Relaxed structures from a DFT study of these cases:
- an O vacancy near the interface of amorphous SiO2 on amorphous InGaZnO4
- an O vacancy with added F near the interface of amorphous SiO2 on amorphous InGaZnO4

They can include metastable forms and reference structures, such as a clean host or a free molecule. Learned potentials proposed many of the starting structures, and made any amorphous part.

A periodic cell (FGa20In20O149Si35Zn20, charge +1), relaxed in r2SCAN:
245
Lattice="11 0 0 0 11 0 0 0 26.3236" pbc="T T T"
O 6.918 4.547 0.021
Si 9.347 10.086 0.132
O 4.786 10.291 0.067
O 7.656 9.973 0.212
O 6.765 1.891 0.436
O 9.81 0.553 0.467
O 1.571 7.489 0.52
Zn 8.881 2.15 0.594
O 4.682 3.744 0.582
Zn 0.476 5.799 0.606
Ga 6.306 0.157 0.749
O 2.194 2.522 0.75
O 2.137 10.444 0.822
In 5.42 5.801 0.922
O 9.569 6.03 1.018
O 6.655 7.476 1.154
O 10.026 9.039 1.198
In 8.641 7.579 1.906
Ga 0.934 8.726 1.91
Zn 3.022 3.892 1.992
In 1.911 1.011 2.206
O 9.084 3.23 2.18
O 1.086 4.741 2.212
O 6.059 10.793 2.513
O 4.322 5.413 2.68
Zn 4.622 9.389 2.707
O 2.729 8.467 2.841
Ga 10.719 3.615 2.874
O 10.983 7.486 3.101
O 0.748 10.259 3.148
O 6.026 2.848 3.188
O 0.49 2.031 3.371
Zn 7.878 2.466 3.431
O 3.518 10.943 3.355
O 3.173 2.554 3.462
Zn 3.683 6.999 3.746
O 8.17 8.551 3.685
Ga 5.567 4.518 3.792
O 7.03 5.633 3.91
Zn 0.815 5.915 3.909
Zn 7.411 10.29 3.875
In 5.043 1.218 4.024
O 8.563 0.833 4.234
Ga 2.254 9.845 4.162
O 5.15 8.233 4.269
O 10.38 4.524 4.513
In 10.645 0.615 4.673
In 9.968 8.179 4.795
O 2.433 6.146 4.938
Zn 6.844 7.407 4.873
Ga 2.555 2.22 5.172
O 6.181 10.909 5.305
O 1.752 0.575 5.427
In 8.42 4.927 5.351
O 4.783 4.6 5.461
O 7.28 3.163 5.625
O 2.665 9.018 5.719
O 10.574 9.842 5.776
O 4.258 1.901 5.942
O 8.601 6.945 5.857
Zn 5.035 9.323 5.976
O 0.198 6.994 6.102
O 10.078 1.863 6.327
O 1.869 3.562 6.296
Zn 10.865 3.65 6.343
Ga 3.165 4.989 6.282
In 7.895 1.228 6.358
Ga 1.9 7.527 6.503
Ga 5.641 3.508 6.739
O 6.222 7.952 6.944
O 9.425 4.759 7.287
In 2.008 10.492 7.264
O 3.037 6.402 7.441
Ga 9.988 6.614 7.491
O 8.177 10.517 7.504
O 4.252 10.166 7.582
Ga 4.512 0.986 7.673
O 6.137 1.845 7.662
O 6.55 4.886 7.746
Zn 10.044 9.82 7.651
O 3.992 3.908 7.899
Ga 7.523 8.838 7.893
O 1.558 8.619 8.17
O 2.756 1.267 8.278
Zn 10.342 1.652 8.335
Zn 5.641 6.62 8.328
O 9.211 8.112 8.288
Ga 2.375 3.057 8.431
O 0.326 0.004 8.465
O 8.474 2.218 8.529
Ga 7.968 4.024 8.609
O 0.538 3.242 8.738
O 0.359 6.145 8.763
In 2.267 6.96 9.38
Ga 6.83 1.473 9.466
O 4.338 7.654 9.462
O 6.829 9.098 9.602
O 5.039 0.722 9.73
Ga 10.783 4.669 9.66
In 4.757 9.631 9.739
Zn 4.824 4.142 9.782
O 8.948 4.936 9.901
Zn 0.888 9.632 9.954
O 6.579 3.28 10.054
O 3.101 3.082 10.249
O 6.277 6.138 10.411
O 3.482 5.587 10.568
O 2.814 10.106 10.714
In 3.068 1.129 10.829
O 10.229 10.301 10.774
In 8.314 9.575 10.939
O 7.624 0.71 10.98
Ga 7.946 5.909 11.14
O 1.369 8.007 11.076
Ga 4.763 6.807 11.237
O 0.55 4.973 11.318
O 9.717 2.566 11.402
Zn 2.412 4.294 11.586
Ga 10.44 0.894 11.685
O 8.957 7.353 11.653
O 1.182 1.489 11.834
In 7.697 2.688 11.888
O 4.776 8.563 11.99
In 0.15 6.899 12.34
O 7.668 4.725 12.532
Zn 10.634 3.822 12.609
In 2.689 8.957 12.664
O 5.701 2.691 12.845
O 3.566 1.138 12.94
O 7.557 9.448 12.893
O 4.537 5.91 13.057
O 9.894 0.056 13.338
O 2.149 6.969 13.435
O 2.495 4.27 13.485
Ga 5.748 9.151 13.528
O 10.264 5.502 13.643
Zn 8.522 7.866 13.579
O 5.882 0.127 13.654
Zn 7.877 0.214 13.69
Si 4.979 1.463 13.662
In 5.984 4.556 13.722
O 10.423 8.406 13.666
O 1.348 10.249 13.723
In 1.675 1.541 13.888
Si 3.09 5.723 13.915
O 8.179 2.099 14.02
O 10.825 2.634 14.1
Si 10.8 9.909 14.097
O 6.614 7.671 14.407
O 4.063 9.156 14.468
Si 9.449 2.539 14.961
O 4.661 2.055 15.126
Si 9.799 5.451 15.189
O 8.669 6.637 15.398
O 9.122 4.027 15.523
O 6.404 5.221 15.537
O 3.488 5.741 15.495
Si 7.021 6.686 15.647
O 10.392 10.057 15.666
O 1.761 1.693 15.867
O 0.057 5.713 16.145
Si 4.03 9.528 16.064
O 9.648 1.537 16.207
O 5.376 10.402 16.297
O 7.902 10.647 16.416
O 2.672 10.286 16.463
Si 9.487 10.988 16.627
Si 4.801 2.235 16.744
Si 2.325 0.779 17.038
O 4.471 3.764 16.989
Si 3.632 5.124 17.002
O 6.285 1.683 17.14
O 6.675 7.322 17.08
O 4.206 8.282 17.05
Si 6.527 0.075 17.198
O 3.742 1.359 17.585
O 2.131 4.898 17.576
Si 0.633 5.513 17.633
Si 5.279 7.433 17.912
O 4.498 6.031 18.039
O 9.895 10.746 18.157
O 1.319 0.73 18.292
O 0.683 6.998 18.285
O 10.649 4.558 18.498
O 6.522 10.558 18.724
Si 10.907 0.644 19.058
O 10.159 2.064 19.24
O 5.749 8.104 19.315
F 5.644 3.316 19.549
O 2.695 8.134 19.631
Si 1.274 7.359 19.734
Si 10.418 3.564 19.755
Si 5.912 9.628 19.899
O 4.396 10.024 20.323
O 3.228 3.881 20.361
O 1.524 5.976 20.515
O 0.155 10.966 20.489
O 0.265 8.324 20.553
O 0.741 3.49 20.67
Si 4.79 3.924 20.717
O 9.193 4.09 20.698
O 5.181 5.476 20.908
Si 3.382 8.903 20.89
Si 1.908 4.51 21.046
O 6.775 9.771 21.248
Si 0.627 9.697 21.355
O 2.215 9.685 21.682
O 4.092 7.779 21.837
O 5.053 3.07 22.055
Si 5.03 6.498 22.146
Si 8.896 3.964 22.285
O 6.528 6.99 22.435
O 7.627 3.014 22.55
O 2.085 4.676 22.639
O 10.893 9.767 22.77
Si 6.809 10.37 22.777
O 6.126 0.839 22.852
O 8.947 8.032 22.87
Si 6.187 2.434 23.014
O 10.239 3.446 23.016
O 8.577 5.407 23.015
O 8.392 10.605 23.088
Si 7.898 6.878 23.24
O 4.441 5.637 23.415
Si 9.478 9.467 23.437
O 6.143 9.384 23.85
Si 2.98 5.076 23.909
O 5.843 2.875 24.538
Si 10.618 3.442 24.595
O 2.358 6.361 24.702
O 0.787 2.358 24.843
O 3.011 3.723 24.818
O 7.61 6.911 24.848
O 9.715 9.425 25.024
O 2.856 9.096 25.082
O 3.042 0.939 25.15
O 10.939 4.932 25.2
O 9.172 3.163 25.323
Si 2.295 2.385 25.453
In 6.21 8.458 25.644
In 8.739 5.26 25.653
Si 2.765 7.579 25.701
Si 3.184 10.481 25.906
Si 5.992 3.207 26.113
O 4.319 7.274 26.179

A periodic cell (FGa20In20O149Si35Zn20, charge -1), relaxed in r2SCAN:
245
Lattice="11 0 0 0 11 0 0 0 26.3236" pbc="T T T"
Si 9.35 10.073 0.117
O 7.662 9.997 0.168
O 9.839 0.541 0.415
O 6.797 1.908 0.432
O 1.55 7.514 0.489
Zn 8.906 2.131 0.598
O 4.688 3.726 0.589
Zn 0.488 5.8 0.605
Ga 6.316 0.174 0.734
O 2.182 2.546 0.731
O 2.196 10.5 0.792
In 5.406 5.813 0.935
O 9.586 6.022 1.014
O 6.671 7.472 1.128
O 10.003 9.021 1.188
Ga 0.884 8.689 1.939
Zn 2.993 3.909 2.002
In 8.641 7.543 1.951
In 1.9 1.019 2.191
O 9.065 3.247 2.153
O 1.075 4.753 2.21
O 6.035 10.801 2.482
O 4.274 5.415 2.671
Zn 4.596 9.389 2.695
O 2.658 8.458 2.837
Ga 10.702 3.621 2.859
O 10.919 7.464 3.107
O 0.714 10.259 3.118
O 6.007 2.871 3.175
O 0.455 2.023 3.337
O 3.499 10.934 3.34
O 3.143 2.547 3.446
Zn 7.858 2.477 3.414
Zn 3.642 7.003 3.735
O 8.149 8.567 3.7
Ga 5.542 4.538 3.785
O 7.004 5.662 3.87
Zn 0.771 5.91 3.945
Zn 7.382 10.304 3.856
In 5.013 1.239 4.004
O 8.538 0.844 4.212
O 5.108 8.238 4.228
Ga 2.218 9.858 4.152
O 10.364 4.509 4.505
In 10.611 0.612 4.661
In 9.942 8.193 4.825
Zn 6.818 7.428 4.85
O 2.403 6.152 4.958
Ga 2.512 2.216 5.158
In 8.4 4.93 5.307
O 6.15 10.931 5.279
O 1.719 0.565 5.397
O 4.755 4.615 5.458
O 7.239 3.178 5.649
O 2.65 9.028 5.706
O 10.598 9.846 5.8
O 4.213 1.903 5.929
O 8.588 6.939 5.867
Zn 5.003 9.367 5.929
O 0.203 6.993 6.111
O 10.039 1.816 6.348
O 1.803 3.56 6.263
Ga 3.115 4.952 6.27
In 7.853 1.212 6.353
Zn 10.8 3.61 6.354
Ga 1.917 7.527 6.497
Ga 5.597 3.495 6.731
O 6.177 7.967 6.851
O 9.372 4.748 7.27
In 1.931 10.478 7.251
O 3.192 6.441 7.404
Ga 9.973 6.59 7.482
O 8.095 10.47 7.504
O 6.071 1.831 7.645
Zn 9.964 9.817 7.647
O 4.227 10.135 7.588
Ga 4.448 0.961 7.662
O 6.406 4.899 7.816
O 3.898 3.894 7.885
Zn 5.238 6.605 7.919
Ga 7.476 8.757 7.903
O 2.691 1.242 8.245
O 1.606 8.577 8.178
O 9.195 8.081 8.3
Zn 10.274 1.618 8.382
Ga 2.308 3.02 8.445
O 8.409 2.234 8.507
O 0.266 10.954 8.498
Ga 7.903 4.05 8.586
O 0.473 3.206 8.74
O 0.411 6.085 8.708
Ga 6.768 1.485 9.42
In 2.279 6.934 9.392
O 4.439 7.559 9.507
Ga 10.764 4.662 9.646
O 6.82 8.995 9.631
O 4.983 0.717 9.719
In 4.754 9.6 9.73
Zn 4.761 4.094 9.774
O 8.922 5.005 9.824
Zn 0.895 9.617 9.979
O 6.544 3.284 10.066
O 3.043 3.063 10.254
O 3.458 5.554 10.601
O 2.807 10.092 10.716
O 7.544 0.645 10.888
In 3.083 1.112 10.886
In 8.329 9.602 10.901
O 10.281 10.272 10.893
O 1.394 7.965 11.092
Ga 8.108 5.853 11.243
O 6.287 5.91 11.34
Ga 4.706 6.81 11.305
O 9.705 2.446 11.364
O 0.429 4.96 11.351
Zn 2.282 4.292 11.557
O 9.024 7.359 11.704
Ga 10.539 0.868 11.799
O 1.237 1.548 11.907
In 7.691 2.519 11.881
O 4.745 8.592 12.001
In 0.143 6.928 12.396
Zn 10.245 3.919 12.589
O 8.121 4.507 12.551
In 2.672 8.938 12.689
O 5.767 2.772 12.85
O 7.558 9.501 12.873
O 3.601 1.29 12.972
O 4.38 5.947 13.143
In 6.125 4.803 13.31
O 9.934 0.072 13.441
O 2.415 4.214 13.51
O 2.05 6.936 13.527
Ga 5.755 9.205 13.496
Zn 8.534 7.947 13.601
O 5.898 0.196 13.661
Si 5.032 1.563 13.676
O 10.293 5.568 13.744
O 1.394 10.196 13.732
Zn 7.918 0.175 13.817
O 10.408 8.427 13.757
In 1.782 2.061 13.883
Si 2.994 5.689 13.987
O 8.178 2.055 14.098
O 10.765 2.738 14.072
Si 10.871 9.921 14.156
O 6.659 7.74 14.414
O 4.101 9.179 14.476
Si 9.443 2.564 14.997
O 4.693 2.116 15.153
O 6.387 5.217 15.265
Si 9.784 5.47 15.259
O 8.648 6.635 15.496
O 9.113 4.039 15.597
O 3.342 5.687 15.576
Si 6.991 6.648 15.591
O 10.483 10.078 15.742
O 1.788 1.809 15.864
Si 4.054 9.584 16.051
O 9.718 1.57 16.247
O 0.057 5.712 16.21
O 5.417 10.43 16.306
O 2.709 10.371 16.438
O 7.953 10.688 16.409
Si 9.547 0.019 16.647
Si 4.848 2.291 16.756
Si 2.353 0.861 17.001
O 4.532 3.819 17.066
Si 3.574 5.1 17.07
O 6.575 7.185 17.051
O 4.188 8.339 17.052
Si 6.569 0.109 17.192
O 6.323 1.715 17.163
O 3.768 1.421 17.584
O 2.09 4.802 17.672
Si 0.627 5.502 17.684
Si 5.219 7.436 17.898
O 4.361 6.086 18.096
O 9.905 10.773 18.196
O 1.334 0.781 18.253
O 0.74 7.001 18.303
O 10.598 4.609 18.56
O 6.569 10.574 18.715
Si 10.949 0.671 19.057
O 10.188 2.08 19.27
O 5.758 8.122 19.275
F 5.667 3.303 19.581
O 2.735 8.18 19.635
Si 1.33 7.382 19.743
Si 10.406 3.582 19.789
Si 5.949 9.635 19.875
O 4.443 10.049 20.331
O 3.233 3.857 20.365
O 1.6 6.008 20.531
O 0.239 10.991 20.482
O 0.314 8.344 20.559
O 0.735 3.542 20.694
Si 4.793 3.911 20.733
O 9.16 4.069 20.717
O 5.171 5.468 20.913
Si 3.429 8.93 20.9
Si 1.934 4.528 21.053
O 6.825 9.758 21.217
Si 0.676 9.718 21.36
O 2.261 9.701 21.703
O 4.136 7.794 21.83
O 5.046 3.058 22.07
Si 5.058 6.503 22.147
Si 8.887 3.958 22.307
O 6.567 6.972 22.399
O 7.613 3.018 22.583
O 2.118 4.689 22.64
O 6.143 0.82 22.815
O 8.977 8.035 22.837
O 10.918 9.786 22.761
Si 6.839 10.354 22.751
Si 6.178 2.411 23.027
O 10.236 3.432 23.013
O 8.599 5.412 23.008
O 8.421 10.606 23.064
Si 7.926 6.886 23.232
O 4.465 5.659 23.421
Si 9.502 9.465 23.425
O 6.183 9.351 23.804
Si 2.994 5.116 23.916
O 5.816 2.821 24.547
Si 10.632 3.455 24.592
O 2.363 6.418 24.659
O 0.814 2.378 24.806
O 3.02 3.772 24.83
O 7.639 6.931 24.829
O 9.729 9.407 25.007
O 3.067 0.986 25.103
O 2.859 9.133 25.054
O 10.958 4.948 25.173
O 9.197 3.168 25.33
Si 2.311 2.417 25.444
In 6.216 8.472 25.641
In 8.741 5.264 25.668
Si 2.758 7.621 25.69
Si 3.214 10.526 25.868
Si 5.992 3.206 26.115
O 4.305 7.3 26.173
O 6.893 4.567 26.279
O 4.826 10.331 26.292

A periodic cell (FGa20In20O149Si35Zn20, net moment 1 μB), relaxed in r2SCAN:
245
Lattice="11 0 0 0 11 0 0 0 26.3236" pbc="T T T"
O 4.797 10.32 0.035
Si 9.345 10.092 0.125
O 7.655 9.997 0.188
O 9.817 0.561 0.44
O 6.776 1.912 0.437
O 1.56 7.511 0.508
Zn 8.886 2.154 0.611
O 4.68 3.751 0.59
Zn 0.483 5.811 0.61
Ga 6.309 0.178 0.745
O 2.188 2.547 0.746
O 2.15 10.482 0.81
In 5.413 5.819 0.935
O 9.579 6.036 1.024
O 6.668 7.483 1.146
O 10.014 9.045 1.194
In 8.648 7.574 1.94
Ga 0.911 8.725 1.925
Zn 3.009 3.914 2.004
In 1.905 1.031 2.203
O 9.068 3.249 2.18
O 1.082 4.761 2.217
O 6.054 10.815 2.502
O 4.299 5.429 2.682
Zn 4.614 9.408 2.694
O 2.692 8.479 2.835
Ga 10.708 3.635 2.871
O 10.95 7.493 3.107
O 0.73 10.274 3.142
O 6.018 2.879 3.183
O 3.512 10.956 3.34
O 0.472 2.044 3.355
Zn 7.869 2.491 3.453
O 3.161 2.565 3.462
Zn 3.664 7.021 3.739
O 8.164 8.574 3.702
Ga 5.558 4.545 3.795
O 7.021 5.666 3.901
Zn 0.793 5.93 3.932
Zn 7.4 10.314 3.869
In 5.027 1.25 4.018
O 8.557 0.85 4.238
O 5.13 8.254 4.237
Ga 2.244 9.869 4.154
O 10.369 4.539 4.509
In 10.637 0.627 4.671
In 9.963 8.204 4.819
Zn 6.833 7.437 4.861
O 2.422 6.17 4.952
Ga 2.537 2.239 5.176
In 8.409 4.944 5.344
O 6.164 10.939 5.289
O 1.746 0.586 5.417
O 4.776 4.623 5.466
O 7.27 3.176 5.633
O 2.667 9.044 5.707
O 10.577 9.865 5.803
O 8.606 6.957 5.874
Zn 5.019 9.376 5.939
O 4.24 1.928 5.95
O 0.216 7.008 6.11
O 10.084 1.857 6.34
O 1.836 3.59 6.269
Zn 10.843 3.652 6.337
Ga 3.142 4.979 6.276
In 7.892 1.228 6.368
Ga 1.93 7.545 6.493
Ga 5.62 3.503 6.738
O 6.189 7.973 6.874
O 9.41 4.762 7.29
In 1.975 10.505 7.263
O 3.185 6.458 7.407
Ga 9.984 6.617 7.482
O 8.11 10.493 7.527
O 4.233 10.165 7.579
Ga 4.485 0.986 7.685
O 6.115 1.841 7.651
Zn 9.988 9.839 7.664
O 6.466 4.894 7.786
O 3.951 3.943 7.913
Ga 7.489 8.778 7.912
Zn 5.27 6.615 7.985
O 1.586 8.608 8.161
O 2.732 1.279 8.287
O 9.204 8.105 8.301
Zn 10.346 1.662 8.357
O 8.465 2.218 8.496
Ga 2.388 3.068 8.506
O 0.302 10.986 8.488
Ga 7.929 4.029 8.608
O 0.389 6.125 8.73
O 0.546 3.237 8.787
Ga 6.83 1.444 9.424
In 2.25 6.986 9.39
O 4.37 7.617 9.475
O 6.822 9.022 9.633
O 5.029 0.708 9.718
Ga 10.763 4.683 9.652
In 4.758 9.613 9.727
Zn 4.892 4.217 9.816
O 8.926 4.955 9.882
Zn 0.892 9.662 9.984
O 6.608 3.235 10.05
O 3.166 3.094 10.293
O 3.368 5.632 10.613
O 6.177 5.879 10.707
O 2.822 10.107 10.72
O 7.585 0.652 10.934
In 3.099 1.129 10.874
In 8.323 9.58 10.933
O 10.254 10.31 10.852
O 1.346 8.017 11.093
Ga 7.939 5.859 11.182
O 0.46 4.974 11.349
Ga 4.71 6.793 11.262
O 9.69 2.506 11.405
Zn 2.311 4.293 11.553
O 8.929 7.328 11.674
Ga 10.508 0.894 11.778
O 1.222 1.569 11.873
In 7.67 2.581 11.878
O 4.749 8.539 12.012
In 0.125 6.916 12.364
Zn 10.355 3.903 12.593
O 7.847 4.615 12.575
In 2.67 8.935 12.68
O 5.724 2.696 12.854
O 7.55 9.463 12.9
O 3.575 1.194 12.983
O 4.479 5.834 13.101
O 9.912 0.071 13.408
O 2.114 6.887 13.447
O 2.447 4.173 13.499
Ga 5.746 9.148 13.521
In 6.063 4.6 13.637
Zn 8.514 7.88 13.586
O 5.882 0.133 13.684
Si 5 1.481 13.687
O 10.233 5.549 13.702
O 10.391 8.412 13.704
O 1.367 10.193 13.706
Zn 7.896 0.18 13.777
In 1.772 1.995 13.877
Si 3.049 5.648 13.942
O 8.161 2.073 14.071
O 10.771 2.72 14.085
Si 10.841 9.91 14.123
O 6.629 7.645 14.386
O 4.082 9.128 14.485
Si 9.431 2.55 14.986
O 4.689 2.096 15.148
Si 9.774 5.457 15.244
O 6.378 5.215 15.506
O 3.411 5.666 15.528
O 8.652 6.635 15.495
O 9.094 4.031 15.573
Si 7 6.673 15.652
O 10.44 10.054 15.705
O 1.781 1.786 15.858
Si 4.023 9.549 16.06
O 9.683 1.544 16.224
O 0.058 5.693 16.177
O 5.387 10.397 16.309
O 2.671 10.338 16.413
O 7.922 10.659 16.4
Si 9.514 10.992 16.63
Si 4.82 2.245 16.766
Si 2.325 0.824 16.996
Si 3.604 5.097 17.042
O 4.488 3.767 17.061
O 6.605 7.33 17.063
O 4.15 8.322 17.084
Si 6.544 0.071 17.196
O 6.299 1.679 17.164
O 3.746 1.362 17.582
O 2.11 4.855 17.636
Si 0.627 5.506 17.663
Si 5.226 7.452 17.915
O 4.443 6.054 18.054
O 1.304 0.753 18.242
O 9.881 10.755 18.176
O 0.701 7.001 18.293
O 10.62 4.582 18.535
O 6.547 10.544 18.72
Si 10.916 0.656 19.046
O 10.166 2.072 19.253
O 5.73 8.108 19.316
F 5.654 3.314 19.577
O 2.705 8.15 19.641
Si 1.288 7.37 19.74
Si 10.408 3.57 19.777
Si 5.919 9.63 19.897
O 4.407 10.04 20.33
O 3.225 3.877 20.366
O 1.54 5.989 20.523
O 0.2 10.98 20.472
O 0.277 8.337 20.556
O 0.735 3.509 20.688
Si 4.786 3.925 20.732
O 9.174 4.077 20.712
O 5.169 5.48 20.915
Si 3.395 8.918 20.9
Si 1.912 4.521 21.053
O 6.786 9.772 21.242
Si 0.642 9.712 21.354
O 2.227 9.693 21.696
O 4.106 7.792 21.843
O 5.041 3.073 22.071
Si 5.039 6.507 22.153
Si 8.887 3.966 22.301
O 6.542 6.99 22.422
O 7.613 3.023 22.573
O 2.096 4.692 22.642
O 6.124 0.839 22.841
O 10.892 9.792 22.758
Si 6.811 10.37 22.773
O 8.955 8.043 22.856
Si 6.175 2.432 23.028
O 10.231 3.445 23.023
O 8.585 5.418 23.008
O 8.394 10.614 23.084
Si 7.908 6.889 23.238
O 4.45 5.653 23.423
Si 9.481 9.476 23.433
O 6.15 9.376 23.836
Si 2.983 5.104 23.916
O 5.823 2.861 24.548
Si 10.62 3.458 24.603
O 2.36 6.398 24.684
O 0.796 2.377 24.833
O 3.011 3.755 24.826
O 7.623 6.928 24.841
O 9.721 9.428 25.016
O 3.051 0.971 25.134
O 2.855 9.124 25.074
O 10.945 4.95 25.191
O 9.181 3.178 25.338
Si 2.299 2.41 25.454
In 8.739 5.274 25.671
Si 2.761 7.609 25.7
In 6.214 8.473 25.65
Si 3.192 10.512 25.896
Si 5.988 3.22 26.121
O 4.312 7.296 26.18
O 6.903 4.569 26.32

A periodic cell (FGa20In20O149Si35Zn20, charge +1), relaxed in r2SCAN:
245
Lattice="11 0 0 0 11 0 0 0 26.3236" pbc="T T T"
O 6.914 4.554 0
Si 9.352 10.093 0.125
O 4.788 10.293 0.067
O 7.66 9.979 0.2
O 6.772 1.899 0.443
O 9.812 0.557 0.48
O 1.57 7.491 0.514
Zn 8.882 2.154 0.608
O 4.687 3.747 0.591
Zn 0.477 5.801 0.607
Ga 6.312 0.163 0.742
O 2.198 2.529 0.749
O 2.135 10.45 0.816
In 5.421 5.806 0.917
O 9.569 6.029 1.015
O 6.658 7.48 1.149
O 10.029 9.037 1.185
In 8.645 7.581 1.902
Ga 0.931 8.726 1.903
Zn 3.022 3.898 1.993
In 1.904 1.017 2.197
O 9.078 3.234 2.192
O 1.086 4.747 2.217
O 6.062 10.805 2.504
O 4.318 5.423 2.677
Zn 4.62 9.401 2.681
O 2.72 8.472 2.83
Ga 10.717 3.622 2.875
O 10.979 7.487 3.095
O 0.741 10.262 3.144
O 6.027 2.86 3.186
O 3.516 10.951 3.335
O 0.49 2.036 3.369
Zn 7.876 2.472 3.452
O 3.173 2.559 3.462
Zn 3.681 7.011 3.736
O 8.177 8.562 3.68
Ga 5.564 4.529 3.788
O 7.026 5.645 3.908
Zn 0.809 5.92 3.92
Zn 7.41 10.301 3.864
In 5.032 1.234 4.014
Ga 2.256 9.855 4.148
O 8.565 0.835 4.243
O 5.147 8.248 4.237
O 10.375 4.53 4.511
In 10.648 0.615 4.67
Zn 6.847 7.426 4.849
In 9.977 8.19 4.793
O 2.436 6.158 4.945
Ga 2.545 2.225 5.171
In 8.415 4.931 5.345
O 6.174 10.927 5.286
O 1.754 0.573 5.42
O 4.782 4.606 5.459
O 7.282 3.162 5.626
O 2.676 9.031 5.701
O 8.616 6.948 5.848
O 10.565 9.851 5.788
O 4.249 1.914 5.946
Zn 5.034 9.363 5.94
O 0.226 7 6.094
O 10.094 1.848 6.336
O 1.847 3.579 6.262
Zn 10.853 3.643 6.338
Ga 3.153 4.968 6.272
In 7.904 1.22 6.368
Ga 1.939 7.531 6.485
Ga 5.626 3.489 6.73
O 6.204 7.963 6.881
O 9.418 4.758 7.279
In 1.992 10.49 7.261
O 3.193 6.447 7.401
Ga 9.996 6.609 7.467
O 8.122 10.485 7.52
O 6.123 1.832 7.644
O 4.243 10.154 7.574
Ga 4.494 0.975 7.685
Zn 10 9.824 7.654
O 6.479 4.885 7.763
O 3.959 3.932 7.905
Ga 7.498 8.777 7.918
Zn 5.288 6.607 8.002
O 1.586 8.597 8.145
O 2.737 1.269 8.275
O 9.212 8.092 8.279
Zn 10.351 1.65 8.355
O 8.472 2.214 8.487
Ga 2.393 3.057 8.495
O 0.31 10.974 8.475
Ga 7.926 4.021 8.612
O 0.4 6.112 8.71
O 0.551 3.233 8.769
Ga 6.832 1.441 9.421
In 2.253 6.985 9.382
O 4.367 7.619 9.466
Ga 10.765 4.679 9.64
O 6.834 9.027 9.635
O 5.03 0.7 9.708
In 4.767 9.607 9.738
Zn 4.891 4.206 9.815
O 8.93 4.955 9.87
O 6.611 3.232 10.039
Zn 0.887 9.662 9.988
O 3.165 3.084 10.28
O 3.373 5.622 10.591
O 6.181 5.894 10.635
O 2.823 10.101 10.709
O 10.245 10.319 10.833
O 7.581 0.649 10.924
In 3.095 1.122 10.873
In 8.319 9.584 10.962
O 1.344 8.014 11.078
Ga 7.929 5.856 11.17
O 0.465 4.972 11.332
Ga 4.716 6.777 11.257
O 9.685 2.506 11.39
Zn 2.315 4.288 11.541
O 8.916 7.327 11.663
Ga 10.501 0.895 11.781
O 1.217 1.567 11.859
In 7.67 2.568 11.886
O 4.753 8.529 11.999
In 0.129 6.911 12.356
Zn 10.365 3.898 12.58
O 7.817 4.615 12.557
In 2.674 8.928 12.681
O 5.717 2.684 12.838
O 7.554 9.455 12.921
O 3.571 1.182 12.971
O 4.491 5.809 13.074
O 9.899 0.06 13.396
O 2.129 6.877 13.419
O 2.449 4.165 13.48
Ga 5.744 9.135 13.522
Zn 8.514 7.86 13.59
O 5.877 0.122 13.669
Si 4.996 1.47 13.678
In 6.06 4.567 13.665
O 10.233 5.543 13.684
O 10.393 8.406 13.686
O 1.36 10.191 13.679
Zn 7.887 0.162 13.844
In 1.772 1.988 13.87
Si 3.059 5.637 13.924
O 8.157 2.07 14.06
O 10.768 2.708 14.064
Si 10.838 9.905 14.109
O 6.608 7.62 14.367
O 4.074 9.118 14.471
Si 9.431 2.548 14.975
O 4.689 2.095 15.134
Si 9.774 5.457 15.23
O 6.382 5.201 15.519
O 3.426 5.654 15.505
O 8.646 6.636 15.463
O 9.093 4.03 15.553
Si 6.993 6.667 15.645
O 10.438 10.049 15.691
O 1.776 1.779 15.846
Si 4.017 9.541 16.052
O 9.685 1.54 16.208
O 0.051 5.698 16.168
O 5.386 10.386 16.287
O 2.663 10.331 16.394
O 7.918 10.663 16.36
Si 9.514 10.988 16.617
Si 4.814 2.234 16.758
Si 2.316 0.814 16.986
O 4.482 3.756 17.049
Si 3.605 5.09 17.028
O 6.605 7.335 17.05
O 4.148 8.316 17.075
Si 6.541 0.06 17.18
O 6.293 1.667 17.15
O 3.74 1.348 17.568
O 2.108 4.854 17.611
Si 0.624 5.503 17.656
Si 5.226 7.447 17.907
O 4.447 6.045 18.037
O 1.289 0.745 18.224
O 9.865 10.754 18.164
O 0.702 6.994 18.291
O 10.622 4.573 18.525
O 6.555 10.524 18.699
Si 10.905 0.652 19.038
O 10.157 2.068 19.248
O 5.731 8.097 19.309
F 5.658 3.313 19.571
O 2.708 8.137 19.639
Si 1.29 7.361 19.74
Si 10.408 3.565 19.772
Si 5.921 9.621 19.885
O 4.409 10.034 20.313
O 3.228 3.87 20.36
O 1.54 5.978 20.523
O 0.194 10.971 20.459
O 0.279 8.327 20.555
O 0.736 3.498 20.68
Si 4.788 3.923 20.725
O 9.181 4.083 20.716
O 5.167 5.48 20.907
Si 3.398 8.914 20.892
Si 1.913 4.508 21.048
O 6.783 9.764 21.236
Si 0.644 9.707 21.344
O 2.229 9.693 21.685
O 4.112 7.795 21.843
O 5.046 3.079 22.069
Si 5.038 6.504 22.147
Si 8.894 3.963 22.303
O 6.544 6.98 22.426
O 7.619 3.022 22.577
O 2.098 4.672 22.64
O 6.123 0.837 22.831
O 10.894 9.791 22.751
Si 6.809 10.368 22.763
O 8.958 8.039 22.869
Si 6.179 2.43 23.02
O 10.238 3.438 23.026
O 8.592 5.41 23.035
O 8.391 10.61 23.078
Si 7.909 6.885 23.242
O 4.45 5.647 23.42
Si 9.485 9.48 23.426
O 6.145 9.384 23.839
Si 2.988 5.082 23.909
O 5.827 2.849 24.548
Si 10.624 3.441 24.603
O 2.361 6.368 24.694
O 0.797 2.358 24.843
O 3.018 3.732 24.824
O 7.617 6.926 24.848
O 9.729 9.448 25.013
O 2.859 9.101 25.078
O 3.052 0.946 25.15
O 10.947 4.932 25.201
O 9.182 3.164 25.337
Si 2.304 2.392 25.453
In 8.743 5.263 25.646
In 6.213 8.463 25.638
Si 2.766 7.584 25.696
Si 3.187 10.486 25.903
Si 5.992 3.208 26.116
O 4.319 7.279 26.177
